Relaxed structures from a DFT study of an adlayer of SiCl on Ir(111)

They can include metastable forms and reference structures, such as a clean host or a free molecule. Learned potentials proposed many of the starting structures, and made any amorphous part.

A slab (Cl9Ir96Si9), relaxed in rev-vdW-DF2 with the first 64 atoms held:
114
Lattice="10.9144 0 0 -5.4572 9.4522 0 0 0 30" pbc="T T F"
Ir 1.364 0.788 6
Ir 4.093 0.788 6
Ir 6.822 0.788 6
Ir 9.55 0.788 6
Ir 0 3.151 6
Ir 2.729 3.151 6
Ir 5.457 3.151 6
Ir 8.186 3.151 6
Ir -1.364 5.514 6
Ir 1.364 5.514 6
Ir 4.093 5.514 6
Ir 6.822 5.514 6
Ir -2.729 7.877 6
Ir 0 7.877 6
Ir 2.729 7.877 6
Ir 5.457 7.877 6
Ir 0 0 8.228
Ir 2.729 0 8.228
Ir 5.457 0 8.228
Ir 8.186 0 8.228
Ir -1.364 2.363 8.228
Ir 1.364 2.363 8.228
Ir 4.093 2.363 8.228
Ir 6.822 2.363 8.228
Ir -2.729 4.726 8.228
Ir 0 4.726 8.228
Ir 2.729 4.726 8.228
Ir 5.457 4.726 8.228
Ir -4.093 7.089 8.228
Ir -1.364 7.089 8.228
Ir 1.364 7.089 8.228
Ir 4.093 7.089 8.228
Ir 0 1.575 10.456
Ir 2.729 1.575 10.456
Ir 5.457 1.575 10.456
Ir 8.186 1.575 10.456
Ir -1.364 3.938 10.456
Ir 1.364 3.938 10.456
Ir 4.093 3.938 10.456
Ir 6.822 3.938 10.456
Ir -2.729 6.301 10.456
Ir 0 6.301 10.456
Ir 2.729 6.301 10.456
Ir 5.457 6.301 10.456
Ir -4.093 8.665 10.456
Ir -1.364 8.665 10.456
Ir 1.364 8.665 10.456
Ir 4.093 8.665 10.456
Ir 1.364 0.788 12.684
Ir 4.093 0.788 12.684
Ir 6.822 0.788 12.684
Ir 9.55 0.788 12.684
Ir 0 3.151 12.684
Ir 2.729 3.151 12.684
Ir 5.457 3.151 12.684
Ir 8.186 3.151 12.684
Ir -1.364 5.514 12.684
Ir 1.364 5.514 12.684
Ir 4.093 5.514 12.684
Ir 6.822 5.514 12.684
Ir -2.729 7.877 12.684
Ir 0 7.877 12.684
Ir 2.729 7.877 12.684
Ir 5.457 7.877 12.684
Ir 6.826 2.379 14.834
Ir -0.012 9.44 14.834
Ir 2.749 9.44 14.836
Ir 0.011 0.008 14.921
Ir 2.727 0.006 14.921
Ir -1.349 2.372 14.885
Ir 1.368 2.376 14.939
Ir 4.081 2.37 14.885
Ir -2.714 4.729 14.919
Ir 0.014 4.718 14.939
Ir 2.72 4.716 14.939
Ir 5.451 4.725 14.921
Ir -4.092 7.089 14.948
Ir -1.36 7.075 14.919
Ir 1.364 7.071 14.885
Ir 4.092 7.076 14.921
Ir 5.542 1.527 17.023
Ir 8.129 1.529 17.021
Ir 1.376 8.737 17.021
Ir 6.834 3.901 17.089
Ir -1.326 8.673 17.089
Ir 4.078 8.673 17.096
Ir -0.03 1.525 17.224
Ir 2.788 1.526 17.233
Ir -1.408 3.917 17.233
Ir 4.166 3.912 17.232
Ir -0.004 6.351 17.233
Ir 2.757 6.353 17.224
Ir -2.697 6.284 17.341
Ir 5.451 6.281 17.343
Ir -4.078 8.68 17.343
Ir 1.378 3.931 17.53
Si 4.416 2.178 18.856
Si 9.26 2.175 18.851
Si 6.835 5.253 18.936
Si 1.382 7.435 18.852
Si -2.496 7.996 18.936
Si 5.252 7.996 18.936
Si 1.376 2.04 18.972
Si -0.255 4.874 18.977
Si 3.014 4.878 18.971
Cl 4.852 1.925 20.842
Cl 8.825 1.924 20.838
Cl 1.383 7.936 20.838
Cl 1.38 1.836 21.007
Cl -0.43 4.974 21.013
Cl 3.193 4.977 21.007
Cl 6.838 5.007 20.969
Cl -2.281 8.117 20.969
Cl 5.044 8.116 20.97

A slab (Cl9Ir96Si9), relaxed in rev-vdW-DF2 with the first 64 atoms held:
114
Lattice="10.9144 0 0 -5.4572 9.4522 0 0 0 30" pbc="T T F"
Ir 1.364 0.788 6
Ir 4.093 0.788 6
Ir 6.822 0.788 6
Ir 9.55 0.788 6
Ir 0 3.151 6
Ir 2.729 3.151 6
Ir 5.457 3.151 6
Ir 8.186 3.151 6
Ir -1.364 5.514 6
Ir 1.364 5.514 6
Ir 4.093 5.514 6
Ir 6.822 5.514 6
Ir -2.729 7.877 6
Ir 0 7.877 6
Ir 2.729 7.877 6
Ir 5.457 7.877 6
Ir 0 0 8.228
Ir 2.729 0 8.228
Ir 5.457 0 8.228
Ir 8.186 0 8.228
Ir -1.364 2.363 8.228
Ir 1.364 2.363 8.228
Ir 4.093 2.363 8.228
Ir 6.822 2.363 8.228
Ir -2.729 4.726 8.228
Ir 0 4.726 8.228
Ir 2.729 4.726 8.228
Ir 5.457 4.726 8.228
Ir -4.093 7.089 8.228
Ir -1.364 7.089 8.228
Ir 1.364 7.089 8.228
Ir 4.093 7.089 8.228
Ir 0 1.575 10.456
Ir 2.729 1.575 10.456
Ir 5.457 1.575 10.456
Ir 8.186 1.575 10.456
Ir -1.364 3.938 10.456
Ir 1.364 3.938 10.456
Ir 4.093 3.938 10.456
Ir 6.822 3.938 10.456
Ir -2.729 6.301 10.456
Ir 0 6.301 10.456
Ir 2.729 6.301 10.456
Ir 5.457 6.301 10.456
Ir -4.093 8.665 10.456
Ir -1.364 8.665 10.456
Ir 1.364 8.665 10.456
Ir 4.093 8.665 10.456
Ir 1.364 0.788 12.684
Ir 4.093 0.788 12.684
Ir 6.822 0.788 12.684
Ir 9.55 0.788 12.684
Ir 0 3.151 12.684
Ir 2.729 3.151 12.684
Ir 5.457 3.151 12.684
Ir 8.186 3.151 12.684
Ir -1.364 5.514 12.684
Ir 1.364 5.514 12.684
Ir 4.093 5.514 12.684
Ir 6.822 5.514 12.684
Ir -2.729 7.877 12.684
Ir 0 7.877 12.684
Ir 2.729 7.877 12.684
Ir 5.457 7.877 12.684
Ir 6.829 2.382 14.842
Ir -0.005 9.443 14.828
Ir 2.752 9.441 14.842
Ir 0.01 0.006 14.92
Ir 2.728 0.01 14.919
Ir -1.349 2.371 14.893
Ir 1.365 2.366 14.924
Ir 4.087 2.363 14.879
Ir -2.718 4.729 14.916
Ir 0.006 4.717 14.923
Ir 2.716 4.715 14.947
Ir 5.454 4.73 14.936
Ir -1.357 7.073 14.92
Ir 1.362 7.078 14.879
Ir 4.095 7.076 14.934
Ir 6.818 7.085 14.957
Ir 5.543 1.528 17.025
Ir 8.136 1.53 17.036
Ir 1.38 8.735 17.025
Ir 6.836 3.892 17.103
Ir -1.31 8.68 17.073
Ir 4.072 8.677 17.105
Ir 2.792 1.529 17.25
Ir 4.13 3.901 17.222
Ir 2.733 6.326 17.228
Ir 0.004 6.352 17.242
Ir -0.015 1.521 17.261
Ir -1.404 3.927 17.253
Ir 1.389 3.936 17.307
Ir -2.699 6.299 17.297
Ir -4.063 8.666 17.285
Ir 5.452 6.277 17.575
Si 1.409 2.236 18.947
Si 4.418 2.2 18.856
Si 9.279 2.19 18.866
Si -0.078 4.802 18.943
Si 1.398 7.423 18.855
Si -2.473 8.014 18.906
Si 7.046 5.196 18.97
Si 3.803 5.326 18.992
Si 5.314 8.207 18.964
Cl 4.909 1.986 20.832
Cl 1.456 7.95 20.833
Cl 8.873 1.956 20.86
Cl -2.223 8.158 20.932
Cl 1.485 2.012 20.987
Cl -0.235 4.976 20.982
Cl 7.09 5.025 21.009
Cl 3.522 5.165 21.008
Cl 5.183 8.332 21.003

A slab (Cl9Ir96Si9), relaxed in rev-vdW-DF2 with the first 64 atoms held:
114
Lattice="10.9144 0 0 -5.4572 9.4522 0 0 0 30" pbc="T T F"
Ir 1.364 0.788 6
Ir 4.093 0.788 6
Ir 6.822 0.788 6
Ir 9.55 0.788 6
Ir 0 3.151 6
Ir 2.729 3.151 6
Ir 5.457 3.151 6
Ir 8.186 3.151 6
Ir -1.364 5.514 6
Ir 1.364 5.514 6
Ir 4.093 5.514 6
Ir 6.822 5.514 6
Ir -2.729 7.877 6
Ir 0 7.877 6
Ir 2.729 7.877 6
Ir 5.457 7.877 6
Ir 0 0 8.228
Ir 2.729 0 8.228
Ir 5.457 0 8.228
Ir 8.186 0 8.228
Ir -1.364 2.363 8.228
Ir 1.364 2.363 8.228
Ir 4.093 2.363 8.228
Ir 6.822 2.363 8.228
Ir -2.729 4.726 8.228
Ir 0 4.726 8.228
Ir 2.729 4.726 8.228
Ir 5.457 4.726 8.228
Ir -4.093 7.089 8.228
Ir -1.364 7.089 8.228
Ir 1.364 7.089 8.228
Ir 4.093 7.089 8.228
Ir 0 1.575 10.456
Ir 2.729 1.575 10.456
Ir 5.457 1.575 10.456
Ir 8.186 1.575 10.456
Ir -1.364 3.938 10.456
Ir 1.364 3.938 10.456
Ir 4.093 3.938 10.456
Ir 6.822 3.938 10.456
Ir -2.729 6.301 10.456
Ir 0 6.301 10.456
Ir 2.729 6.301 10.456
Ir 5.457 6.301 10.456
Ir -4.093 8.665 10.456
Ir -1.364 8.665 10.456
Ir 1.364 8.665 10.456
Ir 4.093 8.665 10.456
Ir 1.364 0.788 12.684
Ir 4.093 0.788 12.684
Ir 6.822 0.788 12.684
Ir 9.55 0.788 12.684
Ir 0 3.151 12.684
Ir 2.729 3.151 12.684
Ir 5.457 3.151 12.684
Ir 8.186 3.151 12.684
Ir -1.364 5.514 12.684
Ir 1.364 5.514 12.684
Ir 4.093 5.514 12.684
Ir 6.822 5.514 12.684
Ir -2.729 7.877 12.684
Ir 0 7.877 12.684
Ir 2.729 7.877 12.684
Ir 5.457 7.877 12.684
Ir 6.846 2.375 14.816
Ir 2.744 9.438 14.843
Ir 0.01 0.003 14.927
Ir 2.725 0 14.937
Ir -1.345 2.372 14.884
Ir 1.361 2.375 14.928
Ir 4.077 2.361 14.881
Ir -2.711 4.73 14.917
Ir 0.014 4.721 14.94
Ir 2.72 4.72 14.921
Ir 5.46 4.737 14.887
Ir -1.356 7.082 14.942
Ir 1.357 7.075 14.89
Ir 4.091 7.08 14.92
Ir -0.015 9.442 14.865
Ir -4.086 7.088 14.951
Ir 8.121 1.532 17.013
Ir 5.522 1.597 17.022
Ir 1.382 8.735 17.043
Ir 4.161 3.901 17.09
Ir 6.815 3.886 17.06
Ir 4.073 8.671 17.096
Ir -0.027 1.523 17.217
Ir 2.787 1.553 17.222
Ir -1.416 3.91 17.24
Ir -0.008 6.332 17.224
Ir 2.751 6.34 17.221
Ir -2.713 6.265 17.319
Ir -1.316 8.679 17.305
Ir 5.433 6.259 17.374
Ir -4.097 8.666 17.358
Ir 1.399 3.92 17.517
Si 9.264 2.158 18.847
Si 4.405 1 18.884
Si 3.14 4.803 18.913
Si 6.817 5.184 18.928
Si 1.391 7.389 18.851
Si 5.219 7.981 18.949
Si 1.384 2.039 18.966
Si -0.225 4.846 18.973
Si -2.628 7.859 19.004
Cl 8.839 1.861 20.83
Cl 4.82 1.358 20.856
Cl 6.818 4.829 20.944
Cl 1.4 7.797 20.859
Cl 1.396 1.787 20.995
Cl 3.294 4.804 20.956
Cl -0.403 4.904 21.011
Cl -2.446 7.87 21.046
Cl 4.984 8.056 20.982

A slab (Cl9Ir96Si9), relaxed in rev-vdW-DF2 with the first 64 atoms held:
114
Lattice="10.9144 0 0 -5.4572 9.4522 0 0 0 30" pbc="T T F"
Ir 1.364 0.788 6
Ir 4.093 0.788 6
Ir 6.822 0.788 6
Ir 9.55 0.788 6
Ir 0 3.151 6
Ir 2.729 3.151 6
Ir 5.457 3.151 6
Ir 8.186 3.151 6
Ir -1.364 5.514 6
Ir 1.364 5.514 6
Ir 4.093 5.514 6
Ir 6.822 5.514 6
Ir -2.729 7.877 6
Ir 0 7.877 6
Ir 2.729 7.877 6
Ir 5.457 7.877 6
Ir 0 0 8.228
Ir 2.729 0 8.228
Ir 5.457 0 8.228
Ir 8.186 0 8.228
Ir -1.364 2.363 8.228
Ir 1.364 2.363 8.228
Ir 4.093 2.363 8.228
Ir 6.822 2.363 8.228
Ir -2.729 4.726 8.228
Ir 0 4.726 8.228
Ir 2.729 4.726 8.228
Ir 5.457 4.726 8.228
Ir -4.093 7.089 8.228
Ir -1.364 7.089 8.228
Ir 1.364 7.089 8.228
Ir 4.093 7.089 8.228
Ir 0 1.575 10.456
Ir 2.729 1.575 10.456
Ir 5.457 1.575 10.456
Ir 8.186 1.575 10.456
Ir -1.364 3.938 10.456
Ir 1.364 3.938 10.456
Ir 4.093 3.938 10.456
Ir 6.822 3.938 10.456
Ir -2.729 6.301 10.456
Ir 0 6.301 10.456
Ir 2.729 6.301 10.456
Ir 5.457 6.301 10.456
Ir -4.093 8.665 10.456
Ir -1.364 8.665 10.456
Ir 1.364 8.665 10.456
Ir 4.093 8.665 10.456
Ir 1.364 0.788 12.684
Ir 4.093 0.788 12.684
Ir 6.822 0.788 12.684
Ir 9.55 0.788 12.684
Ir 0 3.151 12.684
Ir 2.729 3.151 12.684
Ir 5.457 3.151 12.684
Ir 8.186 3.151 12.684
Ir -1.364 5.514 12.684
Ir 1.364 5.514 12.684
Ir 4.093 5.514 12.684
Ir 6.822 5.514 12.684
Ir -2.729 7.877 12.684
Ir 0 7.877 12.684
Ir 2.729 7.877 12.684
Ir 5.457 7.877 12.684
Ir 2.735 0.002 14.916
Ir 5.472 0.002 14.894
Ir -1.336 2.403 14.869
Ir 1.37 2.364 14.893
Ir 4.092 2.365 14.887
Ir 6.83 2.356 14.868
Ir -2.731 4.733 14.878
Ir 0.001 4.729 14.921
Ir 5.443 4.735 14.914
Ir -1.353 7.073 14.926
Ir 1.367 7.081 14.897
Ir 4.087 7.079 14.919
Ir 6.818 7.084 14.943
Ir -5.441 9.439 14.886
Ir 2.723 9.445 14.864
Ir 2.72 4.712 14.958
Ir 8.252 1.563 17.023
Ir 6.803 3.92 17.04
Ir -0.052 1.539 17.07
Ir -1.341 8.665 17.079
Ir 4.111 8.689 17.093
Ir 2.768 1.53 17.199
Ir 5.534 1.545 17.212
Ir 4.123 3.911 17.238
Ir -2.725 6.318 17.243
Ir 1.399 8.694 17.203
Ir -1.418 3.887 17.264
Ir 1.37 3.9 17.277
Ir -0.006 6.323 17.252
Ir 2.746 6.291 17.262
Ir -4.075 8.681 17.339
Ir 5.466 6.281 17.414
Si 7.114 0.909 18.862
Si 1.238 2.09 18.862
Si 4.195 2.246 18.91
Si -0.051 4.688 18.944
Si 7.872 4.684 18.875
Si 1.379 7.204 18.929
Si -2.488 7.945 18.918
Si 4.008 5.385 18.998
Si 5.292 8.081 18.957
Cl 7.658 1.196 20.814
Cl 1.119 1.756 20.883
Cl 4.399 1.96 20.927
Cl 7.362 4.69 20.866
Cl -0.22 4.703 20.993
Cl 3.748 5.164 21.015
Cl 1.351 7.504 20.953
Cl -2.285 7.977 20.955
Cl 5.089 8.226 20.991

A slab (Cl10Ir96Si10), relaxed in rev-vdW-DF2 with the first 64 atoms held:
116
Lattice="10.9144 0 0 -5.4572 9.4522 0 0 0 30" pbc="T T F"
Ir 1.364 0.788 6
Ir 4.093 0.788 6
Ir 6.822 0.788 6
Ir 9.55 0.788 6
Ir 0 3.151 6
Ir 2.729 3.151 6
Ir 5.457 3.151 6
Ir 8.186 3.151 6
Ir -1.364 5.514 6
Ir 1.364 5.514 6
Ir 4.093 5.514 6
Ir 6.822 5.514 6
Ir -2.729 7.877 6
Ir 0 7.877 6
Ir 2.729 7.877 6
Ir 5.457 7.877 6
Ir 0 0 8.228
Ir 2.729 0 8.228
Ir 5.457 0 8.228
Ir 8.186 0 8.228
Ir -1.364 2.363 8.228
Ir 1.364 2.363 8.228
Ir 4.093 2.363 8.228
Ir 6.822 2.363 8.228
Ir -2.729 4.726 8.228
Ir 0 4.726 8.228
Ir 2.729 4.726 8.228
Ir 5.457 4.726 8.228
Ir -4.093 7.089 8.228
Ir -1.364 7.089 8.228
Ir 1.364 7.089 8.228
Ir 4.093 7.089 8.228
Ir 0 1.575 10.456
Ir 2.729 1.575 10.456
Ir 5.457 1.575 10.456
Ir 8.186 1.575 10.456
Ir -1.364 3.938 10.456
Ir 1.364 3.938 10.456
Ir 4.093 3.938 10.456
Ir 6.822 3.938 10.456
Ir -2.729 6.301 10.456
Ir 0 6.301 10.456
Ir 2.729 6.301 10.456
Ir 5.457 6.301 10.456
Ir -4.093 8.665 10.456
Ir -1.364 8.665 10.456
Ir 1.364 8.665 10.456
Ir 4.093 8.665 10.456
Ir 1.364 0.788 12.684
Ir 4.093 0.788 12.684
Ir 6.822 0.788 12.684
Ir 9.55 0.788 12.684
Ir 0 3.151 12.684
Ir 2.729 3.151 12.684
Ir 5.457 3.151 12.684
Ir 8.186 3.151 12.684
Ir -1.364 5.514 12.684
Ir 1.364 5.514 12.684
Ir 4.093 5.514 12.684
Ir 6.822 5.514 12.684
Ir -2.729 7.877 12.684
Ir 0 7.877 12.684
Ir 2.729 7.877 12.684
Ir 5.457 7.877 12.684
Ir 0.006 0.003 14.903
Ir 2.729 0.007 14.905
Ir 5.47 0.003 14.871
Ir -1.353 2.368 14.884
Ir 1.364 2.364 14.905
Ir 4.081 2.367 14.873
Ir 6.823 2.36 14.882
Ir -2.723 4.73 14.9
Ir 0.001 4.72 14.906
Ir 2.72 4.717 14.927
Ir 5.461 4.731 14.916
Ir -1.358 7.076 14.905
Ir 1.363 7.075 14.872
Ir 4.098 7.083 14.913
Ir 6.82 7.088 14.947
Ir 2.732 9.449 14.883
Ir 6.835 3.937 17.078
Ir -1.345 8.661 17.051
Ir 4.113 8.655 17.084
Ir -0.004 1.519 17.206
Ir 2.765 1.535 17.21
Ir 5.487 1.565 17.163
Ir 8.175 1.552 17.16
Ir -1.402 3.94 17.201
Ir 4.118 3.932 17.189
Ir -0.004 6.331 17.206
Ir 2.757 6.301 17.195
Ir 1.385 8.671 17.153
Ir 1.385 3.936 17.294
Ir -2.684 6.304 17.321
Ir -4.053 8.677 17.301
Ir 5.479 6.295 17.543
Si 6.813 0.764 18.875
Si 1.378 2.233 18.932
Si 4.204 2.337 18.888
Si 9.454 2.293 18.892
Si -0.1 4.784 18.929
Si 1.411 7.176 18.883
Si -2.461 8.025 18.922
Si 7.052 5.195 18.972
Si 3.881 5.371 18.979
Si 5.32 8.212 18.968
Cl 6.738 0.722 20.896
Cl 9.259 2.182 20.92
Cl 4.355 2.363 20.917
Cl 1.507 7.289 20.911
Cl -2.179 8.191 20.949
Cl 1.388 1.907 20.96
Cl -0.388 4.963 20.955
Cl 7.124 5.007 21.013
Cl 3.794 5.327 21.012
Cl 5.187 8.377 21.008

A slab (Cl10Ir96Si10), relaxed in rev-vdW-DF2 with the first 64 atoms held:
116
Lattice="10.9144 0 0 -5.4572 9.4522 0 0 0 30" pbc="T T F"
Ir 1.364 0.788 6
Ir 4.093 0.788 6
Ir 6.822 0.788 6
Ir 9.55 0.788 6
Ir 0 3.151 6
Ir 2.729 3.151 6
Ir 5.457 3.151 6
Ir 8.186 3.151 6
Ir -1.364 5.514 6
Ir 1.364 5.514 6
Ir 4.093 5.514 6
Ir 6.822 5.514 6
Ir -2.729 7.877 6
Ir 0 7.877 6
Ir 2.729 7.877 6
Ir 5.457 7.877 6
Ir 0 0 8.228
Ir 2.729 0 8.228
Ir 5.457 0 8.228
Ir 8.186 0 8.228
Ir -1.364 2.363 8.228
Ir 1.364 2.363 8.228
Ir 4.093 2.363 8.228
Ir 6.822 2.363 8.228
Ir -2.729 4.726 8.228
Ir 0 4.726 8.228
Ir 2.729 4.726 8.228
Ir 5.457 4.726 8.228
Ir -4.093 7.089 8.228
Ir -1.364 7.089 8.228
Ir 1.364 7.089 8.228
Ir 4.093 7.089 8.228
Ir 0 1.575 10.456
Ir 2.729 1.575 10.456
Ir 5.457 1.575 10.456
Ir 8.186 1.575 10.456
Ir -1.364 3.938 10.456
Ir 1.364 3.938 10.456
Ir 4.093 3.938 10.456
Ir 6.822 3.938 10.456
Ir -2.729 6.301 10.456
Ir 0 6.301 10.456
Ir 2.729 6.301 10.456
Ir 5.457 6.301 10.456
Ir -4.093 8.665 10.456
Ir -1.364 8.665 10.456
Ir 1.364 8.665 10.456
Ir 4.093 8.665 10.456
Ir 1.364 0.788 12.684
Ir 4.093 0.788 12.684
Ir 6.822 0.788 12.684
Ir 9.55 0.788 12.684
Ir 0 3.151 12.684
Ir 2.729 3.151 12.684
Ir 5.457 3.151 12.684
Ir 8.186 3.151 12.684
Ir -1.364 5.514 12.684
Ir 1.364 5.514 12.684
Ir 4.093 5.514 12.684
Ir 6.822 5.514 12.684
Ir -2.729 7.877 12.684
Ir 0 7.877 12.684
Ir 2.729 7.877 12.684
Ir 5.457 7.877 12.684
Ir 2.723 0.004 14.932
Ir 5.456 0.004 14.899
Ir 8.187 0.008 14.896
Ir 1.377 2.348 14.908
Ir -1.354 2.357 14.937
Ir 4.083 2.354 14.901
Ir 6.824 2.358 14.907
Ir -2.723 4.727 14.907
Ir -0.006 4.721 14.896
Ir 2.738 4.72 14.885
Ir 5.458 4.726 14.895
Ir -4.09 7.103 14.901
Ir -1.368 7.089 14.899
Ir 1.364 7.09 14.856
Ir 4.103 7.085 14.885
Ir -5.437 9.45 14.908
Ir 6.844 3.926 17.105
Ir 1.373 3.969 17.051
Ir 4.072 8.643 17.051
Ir -1.343 8.653 17.084
Ir -0.013 1.584 17.207
Ir 5.493 1.555 17.23
Ir 4.133 3.948 17.177
Ir -2.692 6.282 17.23
Ir 0.018 6.298 17.167
Ir 2.753 6.288 17.173
Ir 5.47 6.263 17.177
Ir 1.377 8.652 17.167
Ir 8.229 1.548 17.357
Ir -1.318 3.917 17.356
Ir 2.738 1.607 17.492
Ir -4.115 8.642 17.492
Si 10.479 0.053 18.906
Si 1.103 2.715 18.907
Si 4.07 5.528 18.891
Si 1.403 7.068 18.863
Si 6.79 0.642 18.953
Si 4.329 2.522 18.965
Si 8.036 3.239 18.958
Si -1.253 5.615 18.953
Si 6.803 6.807 18.965
Si -2.424 9.277 18.992
Cl 10.211 0.022 20.942
Cl 0.994 2.962 20.942
Cl 4.016 5.56 20.918
Cl 1.493 7.016 20.886
Cl 6.692 0.492 20.981
Cl 4.438 2.614 20.994
Cl 7.947 3.291 21.011
Cl -1.171 5.776 20.98
Cl 6.778 6.666 20.994
Cl -2.303 9.207 21.038

A slab (Cl10Ir96Si10), relaxed in rev-vdW-DF2 with the first 64 atoms held:
116
Lattice="10.9144 0 0 -5.4572 9.4522 0 0 0 30" pbc="T T F"
Ir 1.364 0.788 6
Ir 4.093 0.788 6
Ir 6.822 0.788 6
Ir 9.55 0.788 6
Ir 0 3.151 6
Ir 2.729 3.151 6
Ir 5.457 3.151 6
Ir 8.186 3.151 6
Ir -1.364 5.514 6
Ir 1.364 5.514 6
Ir 4.093 5.514 6
Ir 6.822 5.514 6
Ir -2.729 7.877 6
Ir 0 7.877 6
Ir 2.729 7.877 6
Ir 5.457 7.877 6
Ir 0 0 8.228
Ir 2.729 0 8.228
Ir 5.457 0 8.228
Ir 8.186 0 8.228
Ir -1.364 2.363 8.228
Ir 1.364 2.363 8.228
Ir 4.093 2.363 8.228
Ir 6.822 2.363 8.228
Ir -2.729 4.726 8.228
Ir 0 4.726 8.228
Ir 2.729 4.726 8.228
Ir 5.457 4.726 8.228
Ir -4.093 7.089 8.228
Ir -1.364 7.089 8.228
Ir 1.364 7.089 8.228
Ir 4.093 7.089 8.228
Ir 0 1.575 10.456
Ir 2.729 1.575 10.456
Ir 5.457 1.575 10.456
Ir 8.186 1.575 10.456
Ir -1.364 3.938 10.456
Ir 1.364 3.938 10.456
Ir 4.093 3.938 10.456
Ir 6.822 3.938 10.456
Ir -2.729 6.301 10.456
Ir 0 6.301 10.456
Ir 2.729 6.301 10.456
Ir 5.457 6.301 10.456
Ir -4.093 8.665 10.456
Ir -1.364 8.665 10.456
Ir 1.364 8.665 10.456
Ir 4.093 8.665 10.456
Ir 1.364 0.788 12.684
Ir 4.093 0.788 12.684
Ir 6.822 0.788 12.684
Ir 9.55 0.788 12.684
Ir 0 3.151 12.684
Ir 2.729 3.151 12.684
Ir 5.457 3.151 12.684
Ir 8.186 3.151 12.684
Ir -1.364 5.514 12.684
Ir 1.364 5.514 12.684
Ir 4.093 5.514 12.684
Ir 6.822 5.514 12.684
Ir -2.729 7.877 12.684
Ir 0 7.877 12.684
Ir 2.729 7.877 12.684
Ir 5.457 7.877 12.684
Ir 5.459 0.005 14.901
Ir 8.185 0.011 14.9
Ir 1.377 2.344 14.912
Ir -1.358 2.362 14.948
Ir 4.087 2.356 14.886
Ir 6.823 2.362 14.906
Ir -2.717 4.726 14.919
Ir -0.001 4.722 14.912
Ir 2.743 4.728 14.879
Ir 5.46 4.725 14.895
Ir -4.091 7.102 14.9
Ir -1.368 7.085 14.894
Ir 1.363 7.092 14.859
Ir 4.101 7.086 14.885
Ir -5.444 9.448 14.902
Ir -2.735 9.443 14.914
Ir 1.398 3.945 17.06
Ir 6.84 3.932 17.098
Ir -1.346 8.651 17.084
Ir 4.067 8.651 17.05
Ir 0.002 1.587 17.219
Ir 5.477 1.565 17.239
Ir 4.114 3.944 17.185
Ir -2.712 6.284 17.222
Ir 0.022 6.309 17.168
Ir 2.747 6.291 17.175
Ir 5.458 6.265 17.171
Ir 1.375 8.662 17.18
Ir 2.73 1.595 17.268
Ir 8.211 1.55 17.36
Ir -1.317 3.934 17.533
Ir -4.126 8.661 17.474
Si 10.476 0.06 18.907
Si 4.154 2.459 18.931
Si 0.46 3.086 18.934
Si 4.067 5.518 18.89
Si 1.413 7.079 18.87
Si -2.457 9.391 18.942
Si 6.752 0.659 18.963
Si 7.919 3.217 18.993
Si -1.29 5.79 18.979
Si 6.777 6.841 18.956
Cl 10.169 0.05 20.937
Cl 3.997 5.549 20.915
Cl 1.496 7.042 20.897
Cl 6.607 0.527 20.993
Cl 4.279 2.609 20.962
Cl 0.759 3.086 20.964
Cl 7.846 3.37 21.042
Cl -1.24 5.912 21.007
Cl 6.714 6.711 20.984
Cl -2.423 9.251 20.996
